Crystal record: K2Ir2TeSe3 (Cm)

K2Ir2TeSe3 was built from KIrS2 (R-3m; itself a constructed crystal) by replacing S by Te, then replacing 75% of the Te by Se in an ordered pattern.

Method
The geometry is from r2SCAN (VASP, 450 eV cutoff) under symmetry constraints. Single-point runs followed with the hybrid HSE06 (VASP). Values from PBEsol (ABINIT) follow a separate relaxation.

Computing times, on virtual CPUs of a shared Intel Xeon server
Method | k-points | One run
r2SCAN (VASP) | 6×4×6 | not given
r2SCAN (GPAW) | 6×4×6 | 7.6 min on 8 CPUs
PBEsol (ABINIT) | 6×4×6 | not given
HLE17 (VASP) | 6×4×6 | not given
PBEsol0 (VASP) | 4×2×4 | not given
HSE06 (VASP) | 4×2×4 | not given
One run is the wall time to compute the 8-atom cell from scratch, at fixed geometry with those k-points, plus any analysis of its bands, orbitals and charges, which differs between methods.

Spin-orbit coupling is left out of the properties listed below, though the crystal holds Ir and Te.

Structure
Monoclinic, Cm (No. 8), with a = 14.601 Å, b = 3.944 Å, c = 6.819 Å, β = 98.6°
Se 2a (0.3283, 0, 0.106), 2a (0.6595, 0, 0.889), 2a (0.1671, 0, 0.387)
Te 2a (0.8360, 0, 0.612)
K 2a (0.0029, 0, 0.014), 2a (0.5130, 0, 0.495)
Ir 2a (0.7478, 0, 0.244), 2a (0.2454, 0, 0.752)

Properties
Property | Method and value
Band gap (eV) | r2SCAN gives 1.18, HSE06 gives 1.87, PBEsol gives 0.81
Formation energy (eV/atom) | r2SCAN gives −0.723, PBEsol gives −0.562
Volume per atom (Å³) | r2SCAN gives 24.27, PBEsol gives 23.80

In r2SCAN the gap is indirect; the valence edge is mainly Ir d and Se p; the conduction edge is mainly Ir d. The hybrid PBEsol0 in the program VASP disagrees on the band gap, giving 2.35 eV.

Stability
At 0 K, the machine-learned potential MACE-MPA-0 finds no imaginary vibration in a supercell of 32 atoms. Its r2SCAN energy of mixing from KIrTe2 and KIrSe2 in the R-3m structure is +16 meV/atom.